Relaxed structures: Fm-3m PbSe(111) on P63/mmc BN(0001)

2 cells of PbSe(111) on 6 of BN(0001), with [1-10] along [1-100]; the film is strained by −0.3% and −0.3% in the plane and +0.4% along its normal. The learned potential PET-MAD placed the film on the substrate, for up to three pairs of terminations. DFT then relaxed up to 6 Å on each side of the interface, with the rest of the substrate held and the rest of the film rigid, and the same atoms of each slab alone.

The strained slab of Fm-3m PbSe(111) alone (14 Pb and 14 Se atoms), relaxed in r2SCAN+rVV10:
28
Lattice="0 4.3341 0 -7.5069 0 0 0 0 38.4" pbc="T T F"
Pb -6.32 0.554 7.103
Se -4.993 2.722 8.427
Se -1.149 0.554 8.549
Pb -0.003 2.721 10.22
Pb -3.705 0.553 10.38
Se -2.469 2.72 12.048
Se -6.149 0.552 12.108
Pb -1.188 0.551 13.858
Pb -4.941 2.718 13.858
Se -3.69 0.551 15.639
Se -7.444 2.718 15.639
Pb -6.192 0.551 17.419
Pb -2.439 2.718 17.419
Se -1.188 0.551 19.2
Se -4.941 2.718 19.2
Pb -3.69 0.551 20.98
Pb -7.444 2.718 20.98
Se -6.192 0.551 22.761
Se -2.439 2.718 22.761
Pb -1.188 0.551 24.542
Pb -4.941 2.718 24.542
Se -7.5 2.717 26.283
Se -3.631 0.549 26.36
Pb -2.422 2.717 28.051
Pb -6.132 0.55 28.183
Se -5.008 2.718 29.859
Se -1.082 0.549 30
Pb -7.304 2.718 31.371
